Relaxed structures from a DFT study of these cases:
- tetrakis(tert-butoxo)hafnium adsorbed on a full inhibitor layer of butanethiol (bound by BuSH → C4H9S* + ½ H2; 6.1 per nm²) on bare Cu(111)
- the reaction Hf(OtBu)4 → Hf(OtBu)3* + OtBu* (Hf(OtBu)4 = tetrakis(tert-butoxo)hafnium) at a full inhibitor layer of butanethiol (bound by BuSH → C4H9S* + ½ H2; 6.1 per nm²) on bare Cu(111)
- the reaction [C4H9S]* + Hf(OtBu)4 → OtBu* + [C4H9S]Hf(OtBu)3* (Hf(OtBu)4 = tetrakis(tert-butoxo)hafnium) at a full inhibitor layer of butanethiol (bound by BuSH → C4H9S* + ½ H2; 6.1 per nm²) on bare Cu(111)
- the reaction Hf(OtBu)4 → C16H35HfO4* + H* (by C-H scission; Hf(OtBu)4 = tetrakis(tert-butoxo)hafnium) at a full inhibitor layer of butanethiol (bound by BuSH → C4H9S* + ½ H2; 6.1 per nm²) on bare Cu(111)
- tetrakis(tert-butoxo)hafnium adsorbed on a full inhibitor layer of butanethiol (bound by BuSH → C4H9S* + ½ H2; 6.1 per nm²), less one molecule per cell, on bare Cu(111)
- the reaction Hf(OtBu)4 → C16H35HfO4* + H* (by C-H scission; Hf(OtBu)4 = tetrakis(tert-butoxo)hafnium) at a full inhibitor layer of butanethiol (bound by BuSH → C4H9S* + ½ H2; 6.1 per nm²), less one molecule per cell, on bare Cu(111)
- the reaction [C4H9S]* + Hf(OtBu)4 → OtBu* + [C4H9S]Hf(OtBu)3* (Hf(OtBu)4 = tetrakis(tert-butoxo)hafnium) at a full inhibitor layer of butanethiol (bound by BuSH → C4H9S* + ½ H2; 6.1 per nm²), less one molecule per cell, on bare Cu(111)
- the reaction Hf(OtBu)4 → Hf(OtBu)3* + OtBu* (Hf(OtBu)4 = tetrakis(tert-butoxo)hafnium) at a full inhibitor layer of butanethiol (bound by BuSH → C4H9S* + ½ H2; 6.1 per nm²), less one molecule per cell, on bare Cu(111)

They can include metastable forms and reference structures, such as a clean host or a free molecule. Learned potentials proposed many of the starting structures, and made any amorphous part.

A slab (C52Cu108H117HfO4S9), relaxed in r2SCAN+rVV10 with the first 54 atoms held:
291
Lattice="13.0813 0 0 -6.5407 11.3288 0 0 0 35" pbc="T T F"
Cu 2.907 0 6
Cu 7.267 0 6
Cu 11.628 0 6
Cu 0.727 1.259 6
Cu 5.087 1.259 6
Cu 9.448 1.259 6
Cu -1.454 2.518 6
Cu 2.907 2.518 6
Cu 7.267 2.518 6
Cu 0.727 3.776 6
Cu 5.087 3.776 6
Cu 9.448 3.776 6
Cu -1.454 5.035 6
Cu 2.907 5.035 6
Cu 7.267 5.035 6
Cu -3.634 6.294 6
Cu 0.727 6.294 6
Cu 5.087 6.294 6
Cu -1.454 7.553 6
Cu 2.907 7.553 6
Cu 7.267 7.553 6
Cu -3.634 8.811 6
Cu 0.727 8.811 6
Cu 5.087 8.811 6
Cu -5.814 10.07 6
Cu -1.453 10.07 6
Cu 2.907 10.07 6
Cu 1.454 0 8.056
Cu 5.814 0 8.056
Cu 10.174 0 8.056
Cu -0.727 1.259 8.056
Cu 3.634 1.259 8.056
Cu 7.994 1.259 8.056
Cu 1.454 2.518 8.056
Cu 5.814 2.518 8.056
Cu 10.174 2.518 8.056
Cu -0.727 3.776 8.056
Cu 3.634 3.776 8.056
Cu 7.994 3.776 8.056
Cu -2.907 5.035 8.056
Cu 1.454 5.035 8.056
Cu 5.814 5.035 8.056
Cu -0.727 6.294 8.056
Cu 3.634 6.294 8.056
Cu 7.994 6.294 8.056
Cu -2.907 7.553 8.056
Cu 1.454 7.553 8.056
Cu 5.814 7.553 8.056
Cu -5.087 8.811 8.056
Cu -0.727 8.811 8.056
Cu 3.634 8.811 8.056
Cu -2.907 10.07 8.056
Cu 1.454 10.07 8.056
Cu 5.814 10.07 8.056
Cu 2.166 1.25 10.135
Cu 6.527 1.249 10.135
Cu 10.887 1.25 10.133
Cu -0.004 2.517 10.093
Cu 4.356 2.514 10.094
Cu 8.717 2.515 10.093
Cu 2.18 3.757 10.098
Cu 6.539 3.756 10.095
Cu 10.899 3.758 10.094
Cu -0.011 5.026 10.133
Cu 4.345 5.025 10.133
Cu 8.706 5.026 10.135
Cu -2.184 6.293 10.093
Cu 2.177 6.292 10.096
Cu 6.536 6.292 10.09
Cu -0.001 7.533 10.097
Cu 4.359 7.534 10.093
Cu 8.72 7.535 10.093
Cu -2.194 8.802 10.137
Cu 2.168 8.802 10.131
Cu 6.526 8.803 10.132
Cu -4.364 10.069 10.093
Cu -0.004 10.068 10.093
Cu 4.357 10.07 10.092
Cu -2.182 11.31 10.095
Cu 2.179 11.31 10.095
Cu 6.54 11.311 10.094
Cu 0.731 1.255 12.146
Cu 5.096 1.251 12.15
Cu 9.456 1.254 12.148
Cu -1.444 2.561 12.146
Cu 0.738 3.724 12.146
Cu 5.097 3.718 12.141
Cu 9.453 3.725 12.142
Cu -1.441 5.031 12.141
Cu 7.267 5.029 12.146
Cu -3.627 6.337 12.145
Cu 5.098 6.338 12.14
Cu -1.447 7.503 12.148
Cu 2.918 7.5 12.145
Cu 7.277 7.499 12.138
Cu -3.63 8.809 12.149
Cu 0.74 8.807 12.143
Cu 5.093 8.808 12.146
Cu -5.804 10.113 12.145
Cu -1.446 10.111 12.15
Cu 2.919 10.114 12.145
Cu -3.625 11.28 12.147
Cu 0.736 11.277 12.146
Cu 5.098 11.278 12.143
Cu 2.916 2.555 12.152
Cu 7.277 2.555 12.152
Cu 2.913 5.029 12.154
Cu 0.737 6.335 12.152
S 3.589 1.253 13.926
S 7.948 1.255 13.924
S 12.282 1.251 13.919
S 1.398 5.029 13.928
S 5.71 5.03 13.911
S 10.136 5.03 13.903
S -0.755 8.81 13.913
S 3.567 8.806 13.917
S 7.91 8.808 13.916
H 1.021 0.37 15.228
H 1.011 2.14 15.235
H 5.399 2.137 15.244
H 9.716 2.21 15.247
H 7.548 4.169 15.209
H -1.158 5.923 15.241
H 7.511 5.94 15.221
H 5.391 9.664 15.232
H -3.382 9.752 15.223
H 5.37 0.368 15.281
H 9.767 0.442 15.276
C 0.385 1.251 15.342
H -1.187 4.153 15.294
H 3.198 4.204 15.302
C 6.898 5.041 15.326
H 3.133 5.974 15.301
H 1.02 7.926 15.275
H 5.333 7.895 15.274
H -3.346 7.982 15.253
C -3.996 8.856 15.345
H 1.021 9.697 15.276
C 4.752 1.265 15.368
C 9.108 1.309 15.366
C -1.807 5.052 15.36
C 2.531 5.065 15.394
C 0.386 8.812 15.371
C 4.729 8.803 15.357
C -0.388 1.24 16.647
C 6.132 5.016 16.635
C -2.62 5.107 16.638
H -3.274 5.987 16.61
H -1.113 7.957 16.64
C -4.778 8.862 16.645
H 7.707 0.406 16.722
H 12.033 0.365 16.669
H 3.276 0.456 16.699
C 3.969 1.305 16.668
C 8.328 1.308 16.668
H -1.048 2.115 16.686
H 3.344 2.205 16.689
H 7.632 2.155 16.674
H 1.114 4.127 16.706
H 5.504 4.117 16.673
H 9.793 4.24 16.682
C 1.722 5.039 16.678
H 1.01 5.872 16.674
H 5.44 5.866 16.671
H 3.246 8.024 16.702
H 7.654 7.979 16.681
C -0.42 8.806 16.655
C 3.95 8.863 16.657
H -5.45 9.728 16.658
H -1.05 9.703 16.695
H 3.336 9.772 16.671
H 1.188 0.365 17.827
H 9.855 2.284 17.832
H 7.757 4.215 17.797
C 7.053 5.053 17.848
H -1.068 6.01 17.815
H 7.668 5.959 17.807
H 1.083 7.836 17.849
H -3.194 8.032 17.837
H 5.583 9.659 17.81
H -3.239 9.777 17.842
H 5.49 0.374 17.878
H 9.938 0.54 17.873
C 0.517 1.23 17.875
C 4.869 1.277 17.901
C 9.236 1.381 17.892
H 1.167 2.112 17.855
H 5.569 2.118 17.857
H -1.118 4.27 17.942
H 3.316 4.298 17.928
C 2.587 5.117 17.935
C -1.756 5.161 17.893
H 3.179 6.04 17.91
H 5.451 7.919 17.881
C 0.447 8.727 17.908
C 4.858 8.841 17.883
C -3.878 8.887 17.875
H 1.134 9.581 17.937
H -3.272 6.128 19.107
H 12.201 0.293 19.249
C -0.273 1.2 19.176
C 4.086 1.328 19.207
C 8.464 1.375 19.205
H -0.955 2.053 19.238
H 5.716 4.078 19.25
C 6.291 5.004 19.162
C 1.762 5.066 19.217
C -2.579 5.284 19.168
H 5.581 5.834 19.237
H 1.024 5.873 19.246
H -1.109 7.864 19.153
C -0.385 8.682 19.183
C -4.66 8.862 19.183
C 4.084 8.961 19.188
H 3.498 9.885 19.211
H 3.405 0.476 19.294
H 7.87 0.463 19.313
H 3.479 2.237 19.27
H 7.774 2.223 19.261
H 1.212 4.122 19.292
H 9.906 4.384 19.344
H 7.794 7.967 19.25
H 3.384 8.13 19.318
H -0.949 9.61 19.317
H -5.322 9.729 19.265
H 0.385 1.236 20.048
H 6.963 5.063 20.021
H -1.943 5.439 20.041
H -3.992 8.867 20.047
H 4.752 1.312 20.074
H 9.139 1.437 20.062
H 2.387 5.16 20.108
H 0.235 8.532 20.069
H 4.752 8.972 20.052
H -0.787 3.657 21.018
H 1.848 9.687 21.046
H 4.283 4.366 21.218
H 4.883 6.841 21.314
H -0.566 9.998 21.743
H 11.54 2.377 21.983
H 1.479 3.141 22.021
C -1.255 3.432 21.977
H -2.155 4.042 22.072
C 2.168 9.951 22.055
H 2.377 11.023 22.079
H 5.698 3.95 22.196
C 4.649 4.253 22.239
H 6.328 6.46 22.267
C 5.262 6.69 22.325
H 3.091 9.408 22.271
H 4.077 3.461 22.725
C -0.226 10.278 22.74
H 6.434 0.035 22.776
H 5.136 7.62 22.883
H 0.764 1.841 22.996
C 0.985 2.91 22.967
O 0.056 5.12 23.031
C 4.49 5.564 23.004
O 3.118 5.913 23.001
O 0.875 8.176 22.996
C -0.287 3.743 23.11
C 1.089 9.577 23.067
H -0.993 9.989 23.46
Hf 1.374 6.412 23.632
H 1.68 3.137 23.781
C -0.946 3.489 24.462
H 6.004 5.136 24.5
C 4.943 5.393 24.451
C 1.541 9.935 24.48
H -1.248 2.444 24.562
H -1.83 4.12 24.57
H 1.709 11.01 24.579
H 2.473 9.418 24.725
H 4.369 4.598 24.931
H 4.783 6.319 25.008
H 0.781 9.633 25.204
H -0.251 3.729 25.269
O 1.45 6.395 25.542
H 1.407 4.178 26.97
H -0.647 5.652 26.962
C 1.401 6.339 26.954
H -0.47 7.413 27.023
H 3.017 4.912 27.067
H 3.262 7.413 27.158
H 1.824 8.446 27.173
C 1.981 5 27.4
C -0.057 6.468 27.383
C 2.232 7.492 27.508
H 1.957 4.908 28.488
H -0.15 6.441 28.471
H 2.235 7.479 28.6

A slab (C52Cu108H117HfO4S9), relaxed in r2SCAN+rVV10 with the first 54 atoms held:
291
Lattice="13.0813 0 0 -6.5407 11.3288 0 0 0 35" pbc="T T F"
Cu 2.907 0 6
Cu 7.267 0 6
Cu 11.628 0 6
Cu 0.727 1.259 6
Cu 5.087 1.259 6
Cu 9.448 1.259 6
Cu -1.454 2.518 6
Cu 2.907 2.518 6
Cu 7.267 2.518 6
Cu 0.727 3.776 6
Cu 5.087 3.776 6
Cu 9.448 3.776 6
Cu -1.454 5.035 6
Cu 2.907 5.035 6
Cu 7.267 5.035 6
Cu -3.634 6.294 6
Cu 0.727 6.294 6
Cu 5.087 6.294 6
Cu -1.454 7.553 6
Cu 2.907 7.553 6
Cu 7.267 7.553 6
Cu -3.634 8.811 6
Cu 0.727 8.811 6
Cu 5.087 8.811 6
Cu -5.814 10.07 6
Cu -1.453 10.07 6
Cu 2.907 10.07 6
Cu 1.454 0 8.056
Cu 5.814 0 8.056
Cu 10.174 0 8.056
Cu -0.727 1.259 8.056
Cu 3.634 1.259 8.056
Cu 7.994 1.259 8.056
Cu 1.454 2.518 8.056
Cu 5.814 2.518 8.056
Cu 10.174 2.518 8.056
Cu -0.727 3.776 8.056
Cu 3.634 3.776 8.056
Cu 7.994 3.776 8.056
Cu -2.907 5.035 8.056
Cu 1.454 5.035 8.056
Cu 5.814 5.035 8.056
Cu -0.727 6.294 8.056
Cu 3.634 6.294 8.056
Cu 7.994 6.294 8.056
Cu -2.907 7.553 8.056
Cu 1.454 7.553 8.056
Cu 5.814 7.553 8.056
Cu -5.087 8.811 8.056
Cu -0.727 8.811 8.056
Cu 3.634 8.811 8.056
Cu -2.907 10.07 8.056
Cu 1.454 10.07 8.056
Cu 5.814 10.07 8.056
Cu 2.164 1.249 10.135
Cu 6.524 1.248 10.132
Cu 10.887 1.249 10.134
Cu -0.005 2.515 10.095
Cu 4.354 2.515 10.093
Cu 8.716 2.515 10.091
Cu 2.178 3.756 10.095
Cu 6.538 3.756 10.09
Cu 10.899 3.756 10.095
Cu -0.014 5.024 10.133
Cu 4.345 5.026 10.13
Cu 8.707 5.025 10.13
Cu -2.185 6.291 10.092
Cu 2.175 6.292 10.093
Cu 6.535 6.294 10.09
Cu -0.003 7.532 10.095
Cu 4.357 7.535 10.095
Cu 8.718 7.535 10.094
Cu -2.196 8.801 10.134
Cu 2.164 8.802 10.135
Cu 6.525 8.803 10.135
Cu -4.366 10.069 10.095
Cu -0.006 10.067 10.092
Cu 4.355 10.069 10.095
Cu -2.184 11.309 10.095
Cu 2.178 11.309 10.093
Cu 6.538 11.309 10.098
Cu 5.09 1.252 12.149
Cu 9.453 1.253 12.143
Cu 2.916 2.556 12.149
Cu 7.275 2.558 12.143
Cu 0.736 3.72 12.146
Cu 5.095 3.72 12.138
Cu 9.453 3.723 12.143
Cu -1.444 5.027 12.143
Cu 2.914 5.028 12.144
Cu 7.27 5.029 12.136
Cu -3.629 6.333 12.142
Cu 0.735 6.333 12.149
Cu 5.095 6.338 12.142
Cu -1.447 7.496 12.145
Cu 2.912 7.499 12.146
Cu 7.275 7.499 12.146
Cu 0.729 8.804 12.147
Cu -1.448 10.11 12.146
Cu 2.912 10.11 12.15
Cu -3.627 11.275 12.147
Cu 0.732 11.272 12.14
Cu 5.093 11.276 12.149
Cu 0.733 1.252 12.151
Cu -1.447 2.557 12.15
Cu -3.63 8.805 12.15
Cu 5.093 8.807 12.15
Cu -5.807 10.109 12.153
S 3.566 1.244 13.922
S 7.927 1.246 13.907
S 12.304 1.245 13.923
S 1.399 5.024 13.917
S 5.738 5.023 13.902
S 10.13 5.025 13.909
S -0.798 8.802 13.916
S 3.577 8.801 13.92
S 7.93 8.798 13.923
H 9.718 0.348 15.243
H 9.736 2.119 15.232
H -1.167 4.115 15.246
H 7.565 4.133 15.193
H 7.544 5.903 15.225
H 1.01 7.925 15.242
H 0.995 0.33 15.272
H 5.34 0.317 15.26
C 9.094 1.241 15.342
H 1.01 2.101 15.288
H 5.38 2.087 15.261
H 3.202 4.15 15.253
C 6.922 5.008 15.32
H -1.154 5.885 15.257
H 3.188 5.921 15.252
H -3.361 7.912 15.268
H 5.349 7.896 15.276
H -3.374 9.683 15.284
H 0.986 9.695 15.264
H 5.364 9.667 15.281
C 0.369 1.22 15.378
C 4.727 1.216 15.364
C -1.794 5.004 15.353
C 2.562 5.03 15.357
C -4.002 8.792 15.375
C 0.365 8.8 15.356
C 4.722 8.787 15.376
C 8.308 1.26 16.638
H 7.646 2.134 16.646
H 5.512 4.084 16.646
H 9.819 4.135 16.648
C -2.59 5.001 16.642
C 6.153 4.974 16.625
H 11.992 0.339 16.686
H 3.264 0.376 16.695
H 7.648 0.385 16.679
C -0.43 1.216 16.668
C 3.945 1.235 16.665
H -1.092 2.089 16.687
H 3.307 2.126 16.694
H 1.14 4.135 16.695
C 1.78 5.025 16.657
H 5.475 5.834 16.672
H -3.239 5.884 16.671
H 1.1 5.885 16.676
H -1.072 7.885 16.659
H 3.247 7.925 16.674
H 7.63 7.895 16.68
C -4.796 8.774 16.668
C -0.423 8.77 16.652
C 3.921 8.791 16.664
H -5.461 9.645 16.701
H -1.096 9.635 16.691
H 3.272 9.675 16.686
H 5.546 2.061 17.843
H 9.876 2.148 17.816
H 7.761 4.129 17.778
C 7.069 4.976 17.842
H 7.698 5.873 17.822
H 3.319 5.952 17.845
H 1.152 7.898 17.829
H 1.115 0.343 17.89
H 5.478 0.316 17.868
H 9.851 0.402 17.871
C 0.454 1.217 17.913
C 4.851 1.216 17.893
C 9.202 1.286 17.872
H 1.116 2.09 17.887
H -1.061 4.089 17.855
H 3.365 4.205 17.865
C -1.711 4.971 17.888
C 2.681 5.061 17.889
H -1.036 5.835 17.879
H -3.227 7.902 17.857
H 5.445 7.884 17.89
C -3.903 8.763 17.907
C 0.47 8.753 17.889
C 4.801 8.772 17.911
H -3.256 9.648 17.895
H 1.11 9.643 17.893
H 5.481 9.631 17.885
C -0.35 1.219 19.209
C 4.075 1.266 19.203
C 8.405 1.337 19.167
H 7.781 2.234 19.212
H 5.701 4 19.216
H 9.885 4.102 19.213
C 6.299 4.914 19.151
C -2.524 4.965 19.176
C 1.891 5.056 19.19
H 5.611 5.759 19.244
H 1.213 5.913 19.244
H -1.001 7.818 19.176
C -4.694 8.721 19.208
C -0.328 8.681 19.184
C 3.995 8.794 19.204
H 3.341 9.67 19.247
H 12.084 0.339 19.273
H 3.401 0.409 19.296
H 7.739 0.474 19.252
H -0.993 2.102 19.274
H 3.463 2.171 19.264
H 1.28 4.152 19.274
H -3.142 5.864 19.258
H 7.753 7.831 19.256
H 3.356 7.91 19.294
H -5.349 9.592 19.303
H -0.947 9.573 19.321
H 9.06 1.339 20.041
H 6.969 4.935 20.013
H 0.304 1.218 20.085
H 4.746 1.258 20.066
H -1.879 4.924 20.055
H 2.545 5.099 20.065
H 0.323 8.587 20.056
H -4.031 8.704 20.077
H 4.645 8.823 20.082
H 1.415 10.368 21.219
H 0.182 4.906 21.362
H 5.498 6.884 21.387
H -1.174 7.037 21.394
H 3.869 10.894 21.433
H 4.526 4.541 21.471
H 7.546 0.51 22.117
H 6.002 3.928 22.232
H 6.997 6.345 22.162
C 1.25 10.779 22.216
H -1.035 4.055 22.332
C 5.984 6.708 22.348
H 10.091 1.022 22.393
C 5.028 4.381 22.426
C -0.145 4.687 22.379
H -2.442 6.254 22.353
C -1.499 6.803 22.408
C 3.702 11.27 22.444
H 0.397 10.262 22.662
H 0.651 4.133 22.882
H -1.673 7.742 22.939
H 6.048 7.66 22.88
H 4.432 3.685 23.019
H 4.598 11.077 23.037
C -0.427 5.988 23.125
O 0.765 6.75 23.145
O 2.77 9.188 23.133
C 2.497 10.576 23.071
C 5.177 5.705 23.169
O 3.886 6.243 23.374
Hf 2.435 7.419 23.833
H 6.824 5.052 24.427
H 8.586 0.828 24.495
C 5.827 5.485 24.532
C 2.26 11.086 24.49
H -1.773 5.13 24.6
C -0.845 5.703 24.565
H 1.414 10.563 24.941
H 5.215 4.809 25.132
H -0.065 5.134 25.076
H 5.915 6.435 25.062
H -0.994 6.642 25.103
H 3.144 10.904 25.105
O 2.299 7.535 25.737
H 4.359 6.607 27.113
C 2.389 7.489 27.147
H 4.355 8.379 27.14
H 2.176 5.342 27.172
H 0.65 6.224 27.343
H 2.17 9.628 27.341
H 0.643 8.734 27.389
C 3.865 7.485 27.532
C 1.703 6.214 27.627
C 1.687 8.722 27.708
H 3.987 7.47 28.617
H 1.771 6.119 28.713
H 1.717 8.726 28.799

A slab (C36Cu108H81S9), relaxed in r2SCAN+rVV10 with the first 54 atoms held:
234
Lattice="13.0813 0 0 -6.5407 11.3288 0 0 0 27.5" pbc="T T F"
Cu 2.907 0 6
Cu 7.267 0 6
Cu 11.628 0 6
Cu 0.727 1.259 6
Cu 5.087 1.259 6
Cu 9.448 1.259 6
Cu -1.454 2.518 6
Cu 2.907 2.518 6
Cu 7.267 2.518 6
Cu 0.727 3.776 6
Cu 5.087 3.776 6
Cu 9.448 3.776 6
Cu -1.454 5.035 6
Cu 2.907 5.035 6
Cu 7.267 5.035 6
Cu -3.634 6.294 6
Cu 0.727 6.294 6
Cu 5.087 6.294 6
Cu -1.454 7.553 6
Cu 2.907 7.553 6
Cu 7.267 7.553 6
Cu -3.634 8.811 6
Cu 0.727 8.811 6
Cu 5.087 8.811 6
Cu -5.814 10.07 6
Cu -1.453 10.07 6
Cu 2.907 10.07 6
Cu 1.454 0 8.055
Cu 5.814 0 8.055
Cu 10.174 0 8.055
Cu -0.727 1.259 8.055
Cu 3.634 1.259 8.055
Cu 7.994 1.259 8.055
Cu 1.454 2.518 8.055
Cu 5.814 2.518 8.055
Cu 10.174 2.518 8.055
Cu -0.727 3.776 8.055
Cu 3.634 3.776 8.055
Cu 7.994 3.776 8.055
Cu -2.907 5.035 8.055
Cu 1.454 5.035 8.055
Cu 5.814 5.035 8.055
Cu -0.727 6.294 8.055
Cu 3.634 6.294 8.055
Cu 7.994 6.294 8.055
Cu -2.907 7.553 8.055
Cu 1.454 7.553 8.055
Cu 5.814 7.553 8.055
Cu -5.087 8.811 8.055
Cu -0.727 8.811 8.055
Cu 3.634 8.811 8.055
Cu -2.907 10.07 8.055
Cu 1.454 10.07 8.055
Cu 5.814 10.07 8.055
Cu 2.168 1.243 10.131
Cu 10.91 1.237 10.141
Cu 6.532 1.266 10.129
Cu 0.001 2.512 10.112
Cu 4.35 2.52 10.095
Cu 8.714 2.502 10.084
Cu 2.156 3.749 10.114
Cu 10.898 3.744 10.112
Cu 6.53 3.781 10.148
Cu -0.028 5.021 10.092
Cu 4.342 5.024 10.073
Cu 8.686 5.044 10.124
Cu -2.211 6.304 10.092
Cu 2.154 6.302 10.103
Cu 6.531 6.307 10.118
Cu 0.013 7.535 10.107
Cu 4.358 7.533 10.128
Cu 8.684 7.542 10.066
Cu -2.182 8.818 10.077
Cu 2.167 8.808 10.093
Cu 6.537 8.777 10.117
Cu 4.381 10.049 10.104
Cu -4.361 10.069 10.09
Cu 0.005 10.074 10.081
Cu -2.174 11.312 10.097
Cu 2.208 11.312 10.124
Cu 6.556 11.28 10.111
Cu 0.712 1.22 12.149
Cu 5.087 1.257 12.129
Cu 4.993 3.758 12.145
Cu 9.419 3.812 12.107
Cu 2.862 5.048 12.077
Cu -1.557 5.081 12.111
Cu 5.044 6.262 12.129
Cu -1.46 7.541 12.084
Cu -3.568 8.787 12.057
Cu 0.732 8.797 12.146
Cu 2.938 10.062 12.137
Cu 5.145 11.22 12.149
Cu -3.634 11.272 12.14
Cu 0.749 11.327 12.102
Cu 9.499 1.265 12.17
Cu -1.464 2.601 12.179
Cu 2.852 2.572 12.173
Cu 7.242 2.562 12.18
Cu 0.708 3.782 12.187
Cu 7.313 5.122 12.175
Cu 0.679 6.293 12.192
Cu 9.405 6.36 12.169
Cu 2.841 7.507 12.154
Cu 5.181 8.758 12.153
Cu -1.471 10.042 12.152
Cu 7.326 9.962 12.177
S 8.003 8.198 13.571
S 12.235 1.24 13.913
S 3.61 1.316 13.904
S 5.827 5.014 13.89
S 3.716 8.768 13.892
S -0.126 9.85 13.949
S 8.353 1.875 14.009
S 0.201 5.036 14.018
H 10.159 3.265 14.857
H -3.815 9.804 14.873
H 5.406 2.461 15.04
H 8.581 4.083 14.976
H 0.945 2.308 15.11
C 9.108 3.137 15.132
H 2.282 4.441 15.103
H 2.044 6.2 15.063
H -0.991 7.895 15.11
C -4.236 8.818 15.093
H 1.05 0.547 15.244
H 5.501 0.702 15.247
H 2.296 10.232 15.172
H 3.981 10.782 15.178
C 0.369 1.399 15.302
C 4.83 1.564 15.279
C 1.552 5.243 15.264
H 4.29 6.194 15.33
H 5.87 6.984 15.251
H -3.407 8.132 15.291
C 3.334 9.909 15.302
C 5.367 6.022 15.369
H 0.733 8.155 15.413
C -0.241 8.651 15.356
H 7.018 9.481 16.004
C 7.892 8.871 16.271
H 6.846 5.016 16.548
H 7.52 7.86 16.469
C -0.364 1.462 16.627
C 4.097 1.675 16.601
H 9.468 1.664 16.645
H -1.075 2.296 16.603
H 3.47 2.576 16.598
C 8.953 2.628 16.554
C 5.788 5.295 16.631
H 2.954 8.285 16.648
C 3.556 9.202 16.625
C -0.554 9.416 16.629
H -1.564 9.838 16.564
H 3.406 0.831 16.702
H 7.892 2.42 16.741
H 5.227 4.358 16.713
C 0.957 5.201 16.66
H 4.603 8.884 16.703
H 0.13 10.271 16.693
H 12.118 0.552 16.755
H 0.431 4.251 16.804
H 0.197 5.984 16.752
H -4.108 10.41 17.303
H 10.539 3.781 17.466
H 8.98 4.561 17.52
C -4.531 9.424 17.529
C 9.471 3.584 17.621
H 2.8 4.627 17.613
H 2.504 6.355 17.58
H 1.221 2.492 17.662
H 5.741 2.525 17.713
C 2.017 5.386 17.739
H 2.159 10.415 17.727
H 5.638 0.782 17.806
C 0.578 1.619 17.816
C 5.032 1.694 17.806
H 6.121 7.081 17.781
H -3.692 8.784 17.822
C 3.193 10.068 17.828
H 3.816 10.97 17.83
H 1.25 0.76 17.865
C 5.594 6.13 17.893
H -1.151 7.762 17.891
H 0.574 8.111 17.907
C -0.419 8.578 17.897
H 4.54 6.382 18.031
H 6.677 10.089 18.41
C -5.505 9.533 18.694
H 7.093 4.918 18.908
C 9.239 3.018 19.017
H 7.261 8.538 19.027
C -0.179 1.761 19.128
C 4.267 1.804 19.118
H -0.826 2.643 19.108
H 3.659 2.715 19.146
C 6.103 5.407 19.134
C 3.364 9.321 19.145
H 3.585 0.958 19.243
H 9.797 2.089 19.158
H 8.181 2.782 19.17
C 1.452 5.325 19.151
H 2.719 8.437 19.178
C -0.604 9.418 19.154
H -1.599 9.87 19.176
H 0.137 10.221 19.199
H 12.265 0.89 19.311
H 0.977 4.361 19.346
H 0.695 6.098 19.298
H 4.397 8.984 19.271
H 5.481 4.561 19.434
H -5.055 10.025 19.558
H 9.545 3.715 19.8
H -1.926 5.298 19.792
Cu 8.006 6.149 19.805
H 2.231 5.473 19.904
H 4.937 1.816 19.981
H 0.499 1.861 19.978
H 6.129 6.072 20.03
H 3.11 9.947 20.002
H -0.505 8.816 20.059
S -3.345 7.209 20.278
C -2.062 5.96 20.653
H -1.135 6.531 20.759
H -1.138 3.456 21.329
H 9.803 4.646 21.839
C -2.311 5.157 21.919
C -1.211 4.136 22.186
H -0.245 4.651 22.247
H -2.405 5.844 22.765
H 10.685 2.789 23.401
C -1.45 3.332 23.457
H -0.657 2.603 23.628
H -1.498 3.986 24.33
